Relaxed structures from a DFT study of Cu on Ge's site in Ge (Fd-3m)

They can include metastable forms and reference structures, such as a clean host or a free molecule. Learned potentials proposed many of the starting structures, and made any amorphous part.

A periodic cell (CuGe255, net moment 1 μB), relaxed in r2SCAN:
256
Lattice="-11.352 11.352 11.352 11.352 -11.352 11.352 11.352 11.352 -11.352" pbc="T T T"
Ge 12.77 7.097 -7.099
Ge 9.932 9.949 -7.123
Ge 8.517 5.676 -5.678
Ge 14.188 5.676 -5.677
Ge 5.676 8.514 -5.675
Ge 11.35 8.524 -5.692
Ge 8.514 11.355 -5.691
Ge 7.101 4.259 -4.257
Ge 12.768 4.258 -4.258
Ge 4.259 7.095 -4.252
Ge 9.933 7.103 -4.265
Ge 15.603 7.099 -4.259
Ge 7.097 9.936 -4.263
Ge 4.258 12.77 -4.26
Ge 2.823 2.826 -2.786
Ge 8.517 2.837 -2.837
Ge 14.186 2.839 -2.837
Ge 5.689 5.681 -2.838
Ge 11.353 5.681 -2.842
Ge 17.022 5.678 -2.834
Ge 2.841 8.517 -2.834
Ge 8.52 8.521 -2.843
Ge 5.68 11.356 -2.841
Ge 2.839 14.191 -2.838
Ge 7.1 1.42 -1.415
Ge 4.266 4.274 -1.418
Ge 9.934 4.26 -1.42
Ge 15.604 4.256 -1.415
Ge 1.434 7.089 -1.413
Ge 7.104 7.104 -1.42
Ge 12.767 7.102 -1.423
Ge 4.264 9.937 -1.419
Ge 9.937 9.94 -1.423
Ge 1.421 12.77 -1.417
Ge 7.1 12.774 -1.423
Ge 4.262 15.607 -1.421
Ge 1.418 18.448 -1.413
Ge 1.388 1.484 -1.293
Cu -0.001 2.838 0.047
Ge 5.677 2.841 0
Ge 11.352 2.838 0.001
Ge 17.026 2.835 0
Ge 2.887 5.715 0.024
Ge 8.518 5.681 0.002
Ge 14.185 5.681 -0.001
Ge 0.003 8.508 0
Ge 5.704 8.54 0
Ge 11.352 8.521 0
Ge 2.842 11.353 0.002
Ge 8.526 11.364 -0.001
Ge 0 14.19 0.001
Ge 5.681 14.19 0
Ge 2.842 17.027 -0.001
Ge 1.42 4.223 1.253
Ge 1.418 -1.408 1.417
Ge 4.261 1.418 1.422
Ge 9.934 1.415 1.421
Ge 15.604 1.417 1.418
Ge 7.099 4.259 1.418
Ge 12.77 4.261 1.422
Ge 18.443 4.258 1.421
Ge 4.299 7.132 1.422
Ge 9.936 7.102 1.422
Ge 1.421 9.932 1.416
Ge 7.114 9.952 1.422
Ge 4.262 12.773 1.421
Ge 1.422 15.61 1.419
Ge 8.52 -2.845 2.845
Ge 14.184 -2.846 2.844
Ge -0.036 0.04 2.774
Ge 5.685 -0.001 2.838
Ge 11.354 -0.006 2.844
Ge 17.017 -0.008 2.839
Ge 8.517 2.839 2.838
Ge 14.187 2.837 2.838
Ge 19.881 2.803 2.789
Ge 2.823 2.871 2.789
Ge 0.034 5.635 2.772
Ge 5.686 5.684 2.839
Ge 11.35 5.683 2.844
Ge 17.019 5.677 2.838
Ge 2.845 8.517 2.836
Ge 8.52 8.523 2.844
Ge 0 11.352 2.835
Ge 5.683 11.356 2.843
Ge -2.841 14.192 2.84
Ge 2.841 14.188 2.84
Ge -0.001 17.029 2.835
Ge 1.408 1.434 4.202
Ge 18.447 1.418 4.239
Ge -1.409 4.242 4.202
Ge 4.257 4.258 4.239
Ge 1.42 7.078 4.227
Ge 7.098 -4.26 4.265
Ge 12.768 -4.265 4.27
Ge 4.256 -1.416 4.25
Ge 9.934 -1.427 4.267
Ge 15.6 -1.423 4.261
Ge 7.1 1.419 4.258
Ge 12.769 1.419 4.259
Ge 9.935 4.258 4.259
Ge 15.604 4.257 4.257
Ge 7.104 7.1 4.261
Ge 12.77 7.104 4.268
Ge -1.418 9.931 4.253
Ge 4.26 9.938 4.259
Ge 9.935 9.942 4.27
Ge -4.259 12.771 4.262
Ge 1.417 12.771 4.255
Ge 7.1 12.773 4.269
Ge -1.417 15.609 4.255
Ge 4.259 15.61 4.262
Ge -4.26 18.442 4.259
Ge 2.827 0.013 5.647
Ge 0 2.838 5.65
Ge -2.827 5.663 5.647
Ge 8.518 -5.683 5.696
Ge 14.184 -5.683 5.697
Ge 5.676 -2.838 5.677
Ge 11.353 -2.85 5.694
Ge 8.518 -0.001 5.68
Ge 14.187 0 5.678
Ge 5.676 2.839 5.667
Ge 11.352 2.838 5.678
Ge 17.028 2.837 5.667
Ge 2.837 5.673 5.661
Ge 8.517 5.676 5.678
Ge 14.186 5.678 5.68
Ge -5.676 8.514 5.677
Ge 0.001 8.503 5.659
Ge 5.676 8.514 5.677
Ge 11.35 8.527 5.695
Ge -2.836 11.353 5.675
Ge 2.834 11.352 5.674
Ge 8.52 11.36 5.697
Ge -5.679 14.192 5.687
Ge 0 14.19 5.674
Ge 5.678 14.188 5.687
Ge 7.097 -7.098 7.116
Ge 12.769 -7.1 7.133
Ge 9.936 -4.274 7.125
Ge 1.416 -1.408 7.077
Ge 7.093 -1.417 7.095
Ge 12.771 -1.419 7.1
Ge -1.417 1.423 7.078
Ge 4.249 1.422 7.079
Ge 9.934 1.42 7.098
Ge -4.249 4.254 7.079
Ge 1.416 4.253 7.078
Ge 7.094 4.258 7.092
Ge 12.769 4.256 7.098
Ge -7.093 7.093 7.095
Ge -1.416 7.084 7.077
Ge 4.255 7.092 7.089
Ge 9.933 7.095 7.1
Ge -4.251 9.93 7.093
Ge 1.419 9.925 7.086
Ge 7.093 9.933 7.1
Ge -7.097 12.774 7.116
Ge -1.416 12.771 7.094
Ge 4.251 12.77 7.096
Ge 2.832 -2.83 8.507
Ge 8.513 -2.839 8.521
Ge -0.001 0.006 8.504
Ge 5.669 0.004 8.508
Ge 11.351 0 8.518
Ge -2.835 2.837 8.505
Ge 2.835 2.839 8.505
Ge 8.512 2.838 8.513
Ge -5.67 5.673 8.508
Ge 0.001 5.671 8.504
Ge 5.672 5.672 8.51
Ge 11.353 5.677 8.518
Ge -8.513 8.515 8.521
Ge -2.833 8.506 8.507
Ge 2.832 8.508 8.509
Ge 8.511 8.512 8.518
Ge -0.001 11.347 8.509
Ge 5.663 11.348 8.514
Ge -5.67 11.351 8.518
Ge 8.53 -8.501 8.567
Ge 11.337 -5.715 8.581
Ge 7.078 -4.245 9.932
Ge 4.247 -1.41 9.928
Ge 9.934 -1.42 9.938
Ge 1.416 1.423 9.926
Ge 7.09 1.421 9.93
Ge -1.417 4.254 9.927
Ge 4.252 4.254 9.929
Ge 9.931 4.258 9.934
Ge -4.248 7.086 9.928
Ge 1.415 7.088 9.929
Ge 7.088 7.092 9.933
Ge -7.079 9.922 9.932
Ge -1.416 9.926 9.929
Ge 4.248 9.925 9.932
Ge 9.918 9.94 9.94
Ge 1.418 12.768 9.932
Ge 7.087 12.755 9.934
Ge 9.965 -7.157 10.059
Ge 8.5 -5.671 11.346
Ge -8.501 11.348 11.347
Ge 5.663 -2.828 11.355
Ge 2.832 0.006 11.353
Ge 8.51 0.002 11.351
Ge 0 2.838 11.353
Ge 5.671 2.838 11.352
Ge -2.832 5.67 11.353
Ge 2.826 5.664 11.351
Ge 8.51 5.675 11.354
Ge -5.664 8.504 11.355
Ge 0 8.508 11.352
Ge 5.648 8.488 11.352
Ge 11.349 8.521 11.352
Ge -2.833 11.347 11.351
Ge 2.834 11.347 11.354
Ge 8.465 11.313 11.378
Ge 9.934 -9.899 12.607
Ge 4.25 -4.252 12.773
Ge 9.933 -4.267 12.768
Ge 1.416 -1.413 12.774
Ge 7.092 -1.417 12.772
Ge -1.414 1.425 12.775
Ge 4.253 1.422 12.774
Ge 9.93 1.419 12.771
Ge -4.253 4.255 12.774
Ge 1.414 4.251 12.775
Ge 7.09 4.256 12.773
Ge -7.092 7.093 12.772
Ge -1.416 7.089 12.774
Ge 4.238 7.076 12.774
Ge 9.931 7.097 12.769
Ge -4.25 9.928 12.773
Ge 1.416 9.927 12.774
Ge 7.053 9.896 12.774
Ge 2.832 -2.831 14.197
Ge 8.515 -2.838 14.187
Ge 0.001 0.006 14.2
Ge 5.672 0.004 14.195
Ge -2.834 2.839 14.199
Ge 2.834 2.837 14.199
Ge -5.672 5.673 14.195
Ge -0.001 5.67 14.2
Ge 5.669 5.672 14.195
Ge -8.515 8.514 14.187
Ge 8.506 8.511 14.189
Ge 7.096 -4.26 15.602
Ge 4.254 -1.415 15.617
Ge 1.416 1.424 15.624
Ge -1.416 4.253 15.624
Ge 4.252 4.255 15.621
Ge 2.833 0.007 17.048
Ge 0 2.838 17.056
Ge 1.416 -1.401 18.478
Ge -1.417 1.425 18.486
Ge 0.014 0.041 19.934

A periodic cell (CuGe255, net moment 3 μB), relaxed in r2SCAN:
256
Lattice="-11.352 11.352 11.352 11.352 -11.352 11.352 11.352 11.352 -11.352" pbc="T T T"
Ge 8.514 8.517 -8.515
Ge 11.332 11.369 -8.531
Ge 8.531 14.17 -8.531
Ge 7.094 7.094 -7.094
Ge 12.77 7.097 -7.096
Ge 9.933 9.934 -7.096
Ge 7.095 12.771 -7.096
Ge 8.514 5.676 -5.676
Ge 14.189 5.676 -5.676
Ge 5.675 8.514 -5.676
Ge 11.352 8.513 -5.675
Ge 8.514 11.353 -5.679
Ge 5.675 14.191 -5.675
Ge 7.092 4.257 -4.255
Ge 12.77 4.256 -4.257
Ge 4.254 7.093 -4.255
Ge 9.931 7.094 -4.255
Ge 7.094 9.932 -4.256
Ge 4.255 12.769 -4.256
Ge 2.82 2.818 -2.82
Ge 8.512 2.837 -2.837
Ge 14.191 2.839 -2.837
Ge 5.671 5.673 -2.835
Ge 11.353 5.675 -2.837
Ge 2.835 8.51 -2.835
Ge 8.514 8.514 -2.838
Ge 5.675 11.352 -2.838
Ge 2.837 14.191 -2.837
Ge 7.091 1.421 -1.417
Ge 12.772 1.419 -1.419
Ge 18.461 1.42 -1.418
Ge 1.354 1.484 -1.354
Ge 4.242 4.256 -1.418
Ge 9.931 4.257 -1.419
Ge 15.612 4.255 -1.417
Ge 1.418 7.08 -1.418
Ge 7.092 7.094 -1.419
Ge 12.77 7.095 -1.418
Ge 4.255 9.931 -1.419
Ge 9.933 9.933 -1.419
Ge 1.418 12.769 -1.419
Ge 7.095 12.771 -1.419
Ge 4.256 15.609 -1.418
Ge 1.416 18.45 -1.417
Ge 2.82 0.017 -0.02
Ge 8.512 0 -0.001
Ge 14.191 0 0.001
Ge 19.883 0.017 0.02
Cu -0.001 2.838 0.001
Ge 5.666 2.838 0
Ge 11.351 2.838 0
Ge 17.037 2.838 0
Ge 2.82 5.658 0.02
Ge 8.512 5.675 0.001
Ge 14.191 5.675 -0.001
Ge 0 8.504 0
Ge 5.676 8.515 -0.001
Ge 11.351 8.514 0
Ge 2.837 11.35 0.001
Ge 8.514 11.353 -0.001
Ge -0.001 14.19 0
Ge 5.675 14.19 0
Ge 2.837 17.029 -0.001
Ge -0.001 19.875 0
Ge 1.418 -1.404 1.418
Ge 7.092 -1.418 1.419
Ge 12.77 -1.419 1.419
Ge 18.447 -1.418 1.419
Ge 4.241 1.42 1.418
Ge 9.931 1.419 1.419
Ge 15.612 1.421 1.417
Ge -1.355 1.483 1.355
Ge 1.354 4.192 1.354
Ge 7.091 4.255 1.417
Ge 12.772 4.257 1.419
Ge -1.419 7.08 1.418
Ge 4.256 7.094 1.419
Ge 9.933 7.095 1.419
Ge 1.416 9.929 1.417
Ge 7.096 9.934 1.42
Ge -1.419 12.769 1.419
Ge 4.256 12.771 1.419
Ge 1.418 15.61 1.419
Ge -1.418 18.45 1.417
Ge 2.835 -2.834 2.835
Ge 8.514 -2.838 2.838
Ge 14.189 -2.838 2.838
Ge 5.671 0.003 2.836
Ge 11.353 0.001 2.838
Ge 17.03 0.001 2.837
Ge 8.512 2.839 2.838
Ge 14.191 2.837 2.838
Ge 2.82 2.858 2.821
Ge 0.019 5.658 2.821
Ge 5.673 5.675 2.837
Ge 11.35 5.675 2.837
Ge -2.836 8.51 2.836
Ge 2.836 8.511 2.837
Ge 8.513 8.514 2.838
Ge 0 11.35 2.838
Ge 5.676 11.352 2.838
Ge -2.838 14.191 2.837
Ge 2.837 14.189 2.837
Ge -0.001 17.029 2.838
Ge 1.418 1.42 4.242
Ge -1.419 4.256 4.242
Ge 7.094 -4.257 4.256
Ge 12.77 -4.258 4.259
Ge 4.254 -1.417 4.255
Ge 9.931 -1.418 4.256
Ge 15.608 -1.42 4.258
Ge 7.092 1.419 4.256
Ge 12.77 1.419 4.257
Ge 4.255 4.256 4.256
Ge 9.933 4.257 4.257
Ge 15.61 4.257 4.256
Ge -4.255 7.093 4.255
Ge 1.418 7.094 4.256
Ge 7.095 7.095 4.258
Ge 12.772 7.094 4.256
Ge -1.419 9.931 4.256
Ge 4.257 9.934 4.258
Ge 9.933 9.934 4.259
Ge -4.256 12.77 4.256
Ge 1.418 12.771 4.257
Ge 7.096 12.771 4.259
Ge -1.419 15.609 4.257
Ge 4.255 15.61 4.256
Ge 8.514 -5.677 5.679
Ge 14.187 -5.679 5.68
Ge 5.676 -2.838 5.676
Ge 11.352 -2.837 5.676
Ge 2.835 0.003 5.672
Ge 8.514 0 5.676
Ge 14.189 0 5.676
Ge -0.001 2.838 5.667
Ge 5.676 2.837 5.677
Ge 11.351 2.838 5.676
Ge -2.836 5.673 5.672
Ge 2.836 5.675 5.674
Ge 8.513 5.676 5.676
Ge 14.189 5.676 5.676
Ge -5.677 8.514 5.676
Ge -0.002 8.515 5.677
Ge 5.675 8.514 5.676
Ge 11.35 8.513 5.676
Ge -2.838 11.352 5.676
Ge 2.837 11.352 5.676
Ge 8.516 11.354 5.68
Ge -5.676 14.191 5.676
Ge -0.001 14.19 5.676
Ge 5.675 14.189 5.676
Ge 7.095 -7.096 7.096
Ge 12.77 -7.096 7.11
Ge 4.256 -4.257 7.095
Ge 9.933 -4.258 7.096
Ge 1.418 -1.418 7.093
Ge 7.094 -1.418 7.095
Ge 12.77 -1.421 7.097
Ge -1.418 1.421 7.092
Ge 4.255 1.419 7.093
Ge 9.933 1.419 7.095
Ge -4.256 4.257 7.093
Ge 1.416 4.255 7.092
Ge 7.096 4.258 7.096
Ge 12.77 4.257 7.095
Ge -7.095 7.094 7.095
Ge -1.419 7.094 7.093
Ge 4.257 7.095 7.096
Ge 9.933 7.097 7.096
Ge -4.257 9.932 7.095
Ge 1.42 9.934 7.097
Ge 7.097 9.935 7.097
Ge -7.096 12.771 7.096
Ge -1.419 12.771 7.095
Ge 4.259 12.771 7.097
Ge 8.531 -8.494 8.532
Ge 5.678 -5.677 8.515
Ge 11.332 -5.694 8.532
Ge 2.837 -2.838 8.514
Ge 8.515 -2.841 8.515
Ge -0.001 0.001 8.513
Ge 5.675 0 8.515
Ge 11.35 -0.002 8.515
Ge -2.838 2.837 8.513
Ge 2.837 2.839 8.513
Ge 8.514 2.837 8.515
Ge -5.677 5.676 8.514
Ge 0 5.675 8.513
Ge 5.676 5.676 8.514
Ge 11.352 5.677 8.515
Ge -8.516 8.517 8.515
Ge -2.839 8.514 8.514
Ge 2.837 8.514 8.514
Ge 8.516 8.518 8.517
Ge -5.679 11.353 8.515
Ge -0.002 11.353 8.515
Ge 5.679 11.354 8.517
Ge 7.095 -4.258 9.934
Ge 4.255 -1.418 9.932
Ge 9.935 -1.423 9.935
Ge 1.418 1.419 9.932
Ge 7.095 1.419 9.934
Ge -1.419 4.257 9.932
Ge 4.256 4.257 9.933
Ge 9.933 4.258 9.933
Ge -4.256 7.094 9.932
Ge 1.418 7.095 9.934
Ge 7.096 7.097 9.933
Ge -7.096 9.934 9.934
Ge -1.419 9.933 9.934
Ge 4.258 9.934 9.933
Ge 9.933 9.948 9.934
Ge 9.997 -7.16 9.998
Ge 8.531 -5.694 11.332
Ge 5.675 -2.837 11.353
Ge 2.837 0.001 11.353
Ge 8.514 -0.002 11.351
Ge -0.001 2.838 11.352
Ge 5.675 2.838 11.352
Ge -2.838 5.675 11.353
Ge 2.837 5.675 11.351
Ge 8.514 5.677 11.353
Ge -5.676 8.513 11.353
Ge -0.001 8.514 11.352
Ge 5.675 8.513 11.351
Ge 7.109 -7.096 12.77
Ge 4.259 -4.258 12.771
Ge 1.418 -1.419 12.771
Ge 7.096 -1.421 12.771
Ge -1.419 1.419 12.773
Ge 4.256 1.419 12.771
Ge -4.257 4.257 12.771
Ge 1.418 4.257 12.773
Ge 7.094 4.257 12.771
Ge -7.097 7.097 12.771
Ge -1.419 7.095 12.771
Ge 4.255 7.094 12.773
Ge 5.679 -5.679 14.187
Ge 2.837 -2.838 14.19
Ge 0 0 14.192
Ge 5.676 0 14.19
Ge -2.838 2.839 14.192
Ge 2.837 2.837 14.192
Ge -5.677 5.676 14.19
Ge -0.002 5.675 14.192
Ge 5.675 5.676 14.19
Ge 4.257 -1.42 15.608
Ge 1.416 1.421 15.613
Ge -1.418 4.255 15.613
Ge 4.255 4.257 15.611
Ge 2.836 0.001 17.031
Ge -0.001 2.838 17.038
Ge 1.418 -1.418 18.448
Ge -1.419 1.42 18.462
Ge 0.019 0.018 19.884

A periodic cell (CuGe255, charge -1), relaxed in r2SCAN:
256
Lattice="-11.352 11.352 11.352 11.352 -11.352 11.352 11.352 11.352 -11.352" pbc="T T T"
Ge 14.188 8.514 -8.51
Ge 11.314 11.315 -8.513
Ge 8.512 14.189 -8.51
Ge 9.905 9.906 -7.095
Ge 8.505 5.672 -5.67
Ge 14.185 5.676 -5.675
Ge 5.671 8.506 -5.67
Ge 11.343 8.508 -5.673
Ge 8.507 11.344 -5.673
Ge 5.675 14.186 -5.675
Ge 12.765 4.257 -4.253
Ge 9.925 7.09 -4.25
Ge 7.089 9.926 -4.25
Ge 12.769 9.927 -4.261
Ge 4.256 12.766 -4.253
Ge 9.926 12.771 -4.261
Ge 7.087 4.258 -4.242
Ge 4.257 7.089 -4.242
Ge 2.841 2.842 -2.814
Ge 8.502 2.841 -2.817
Ge 14.19 2.839 -2.839
Ge 5.67 5.671 -2.814
Ge 11.344 5.674 -2.829
Ge 17.026 5.675 -2.839
Ge 2.84 8.503 -2.817
Ge 8.507 8.509 -2.826
Ge 14.188 8.512 -2.841
Ge 5.673 11.345 -2.829
Ge 2.837 14.191 -2.839
Ge 8.511 14.189 -2.841
Ge 5.674 17.027 -2.839
Ge 1.421 1.422 -1.394
Ge 7.079 1.434 -1.382
Ge 12.771 1.421 -1.419
Ge 18.444 1.42 -1.418
Ge 4.256 4.257 -1.38
Ge 9.923 4.26 -1.4
Ge 15.608 4.257 -1.419
Ge 1.433 7.08 -1.382
Ge 7.09 7.091 -1.394
Ge 12.771 7.094 -1.418
Ge 4.259 9.924 -1.4
Ge 9.933 9.935 -1.42
Ge 1.419 12.772 -1.419
Ge 7.093 12.773 -1.418
Ge 4.256 15.609 -1.419
Ge 1.419 18.445 -1.418
Ge 2.843 0.012 0.034
Ge 8.513 0 0.008
Ge 0.011 2.844 0.034
Ge 11.353 2.837 0.003
Ge 17.026 2.839 0.002
Ge 8.499 5.67 0.035
Ge 14.189 5.675 0.001
Ge -0.001 8.514 0.008
Ge 5.669 8.5 0.035
Ge 11.356 8.517 -0.001
Ge 2.836 11.355 0.003
Ge 8.516 11.357 -0.001
Ge 5.674 14.191 0.001
Ge 2.838 17.027 0.002
Ge 5.663 2.849 0.066
Ge 2.848 5.664 0.066
Ge 7.094 -1.425 1.423
Ge 9.938 1.418 1.423
Ge 15.608 1.414 1.416
Ge 21.278 1.412 1.421
Ge 12.77 4.258 1.422
Ge 18.445 4.256 1.422
Ge 9.937 7.102 1.422
Ge 1.417 9.939 1.423
Ge 7.101 9.938 1.422
Ge 4.257 12.772 1.422
Ge 1.413 15.609 1.416
Ge 4.255 18.446 1.422
Ge 1.41 21.279 1.421
Ge 4.221 1.452 1.495
Ge 1.451 4.222 1.496
Ge 7.059 4.29 1.497
Ge 4.289 7.06 1.497
Ge 5.686 0.002 2.84
Ge 11.357 -0.008 2.836
Ge 17.025 -0.008 2.834
Ge 8.512 2.827 2.841
Ge 14.189 2.834 2.838
Ge 0.001 5.687 2.841
Ge 11.351 5.677 2.842
Ge 2.825 8.513 2.841
Ge 8.549 8.551 2.839
Ge -0.009 11.358 2.836
Ge 5.676 11.353 2.842
Ge 2.833 14.19 2.838
Ge -0.009 17.026 2.834
Ge 2.863 2.863 3.021
Ge 5.65 5.651 3.023
Ge 1.376 1.377 4.236
Ge 7.136 7.137 4.239
Ge 7.1 -4.259 4.259
Ge 4.256 -1.415 4.257
Ge 9.959 -1.446 4.258
Ge 15.608 -1.427 4.257
Ge 7.136 1.377 4.277
Ge 12.772 1.413 4.259
Ge 18.443 1.413 4.255
Ge -1.416 4.257 4.257
Cu 4.255 4.256 4.257
Ge 9.928 4.257 4.257
Ge 15.608 4.257 4.257
Ge -4.261 7.101 4.259
Ge 1.376 7.137 4.277
Ge 12.772 7.101 4.255
Ge 4.256 9.929 4.257
Ge -1.447 9.96 4.258
Ge 9.959 9.96 4.257
Ge 1.412 12.774 4.259
Ge 7.1 12.774 4.255
Ge -1.428 15.609 4.257
Ge 4.256 15.609 4.257
Ge 1.412 18.444 4.255
Ge 5.651 2.865 5.492
Ge 2.864 5.652 5.493
Ge 8.521 -5.678 5.68
Ge 14.195 -5.682 5.684
Ge 11.37 -2.858 5.68
Ge 5.676 -2.838 5.672
Ge 2.826 0.002 5.673
Ge 8.549 -0.037 5.675
Ge 14.191 -0.008 5.68
Ge 0.001 2.827 5.673
Ge 11.351 2.837 5.672
Ge -2.84 5.677 5.672
Ge 8.512 5.687 5.675
Ge 14.189 5.68 5.676
Ge -5.679 8.522 5.68
Ge 5.686 8.513 5.675
Ge 11.358 8.522 5.679
Ge -0.038 8.551 5.676
Ge -2.859 11.372 5.68
Ge 2.836 11.353 5.672
Ge 8.521 11.359 5.679
Ge -5.684 14.196 5.684
Ge -0.009 14.192 5.68
Ge 5.678 14.19 5.676
Ge 4.29 1.454 7.017
Ge 7.061 4.223 7.019
Ge 1.453 4.291 7.017
Ge 4.222 7.062 7.019
Ge 7.098 -7.095 7.099
Ge 12.776 -7.096 7.11
Ge 4.257 -4.258 7.092
Ge 9.943 -4.264 7.105
Ge 7.101 -1.425 7.093
Ge 12.777 -1.43 7.105
Ge 9.937 1.412 7.093
Ge -4.259 4.258 7.092
Ge 12.77 4.256 7.092
Ge -7.096 7.1 7.098
Ge -1.426 7.102 7.093
Ge 9.938 7.096 7.092
Ge -4.265 9.944 7.105
Ge 1.411 9.938 7.093
Ge 7.095 9.94 7.092
Ge -7.097 12.777 7.11
Ge -1.431 12.778 7.105
Ge 4.255 12.772 7.092
Ge 2.849 2.85 8.449
Ge 5.663 5.665 8.449
Ge 8.519 -8.512 8.522
Ge 11.362 -5.679 8.535
Ge 8.516 -2.843 8.516
Ge -0.001 0 8.506
Ge 5.669 0.014 8.479
Ge 11.356 -0.003 8.516
Ge 8.5 2.844 8.481
Ge 0.012 5.67 8.48
Ge 11.354 5.677 8.512
Ge -8.513 8.52 8.522
Ge -2.845 8.517 8.516
Ge 2.843 8.502 8.481
Ge 8.513 8.514 8.507
Ge -5.68 11.363 8.535
Ge -0.004 11.357 8.516
Ge 5.676 11.355 8.512
Ge 7.093 -4.259 9.933
Ge 4.259 -1.41 9.914
Ge 9.933 -1.421 9.934
Ge 1.433 1.434 9.896
Ge 7.09 1.423 9.908
Ge -1.412 4.26 9.915
Ge 4.256 4.257 9.894
Ge 9.924 4.254 9.915
Ge -4.26 7.094 9.933
Ge 1.422 7.091 9.908
Ge 7.079 7.08 9.896
Ge -1.422 9.935 9.934
Ge 4.253 9.925 9.915
Ge 9.93 9.931 9.932
Ge 9.94 -7.098 9.951
Ge -7.099 9.941 9.951
Ge 5.673 -2.831 11.343
Ge 2.84 0.011 11.331
Ge 8.507 0.005 11.34
Ge 0.01 2.841 11.331
Ge 5.67 2.843 11.328
Ge 11.345 2.84 11.344
Ge -2.833 5.675 11.343
Ge 2.841 5.671 11.328
Ge 8.502 5.673 11.331
Ge 0.004 8.509 11.34
Ge 5.672 8.503 11.331
Ge 2.838 11.346 11.344
Ge 8.51 -5.675 11.355
Ge -5.676 8.511 11.355
Ge 11.348 8.508 11.35
Ge 8.507 11.349 11.35
Ge 4.256 -4.252 12.768
Ge 9.926 -4.257 12.775
Ge 1.425 -1.408 12.761
Ge 7.089 -1.412 12.765
Ge -1.409 1.426 12.761
Ge 4.257 1.425 12.757
Ge 9.925 1.424 12.765
Ge -4.253 4.257 12.768
Ge 1.424 4.258 12.757
Ge 7.087 4.256 12.757
Ge -1.414 7.09 12.765
Ge 4.255 7.089 12.757
Ge 9.921 7.088 12.761
Ge 1.423 9.926 12.765
Ge 7.087 9.922 12.761
Ge 5.675 -5.672 14.19
Ge 2.839 -2.83 14.186
Ge 8.507 -2.83 14.188
Ge 0.018 0.02 14.186
Ge 5.671 0.008 14.184
Ge -2.831 2.84 14.186
Ge 2.843 2.844 14.183
Ge 8.505 2.842 14.184
Ge -5.673 5.676 14.19
Ge 0.007 5.672 14.184
Ge 5.668 5.67 14.183
Ge -2.831 8.508 14.188
Ge 2.841 8.506 14.184
Ge 8.493 8.494 14.186
Ge 4.256 -1.411 15.609
Ge 1.431 1.432 15.609
Ge 7.081 1.432 15.609
Ge -1.413 4.257 15.609
Ge 4.256 4.257 15.609
Ge 1.431 7.082 15.609
Ge 7.08 7.082 15.609
Ge 2.841 0.008 17.034
Ge 0.007 2.842 17.034
Ge 1.423 -1.412 18.454
Ge -1.413 1.424 18.454
Ge 0.004 0.005 19.878
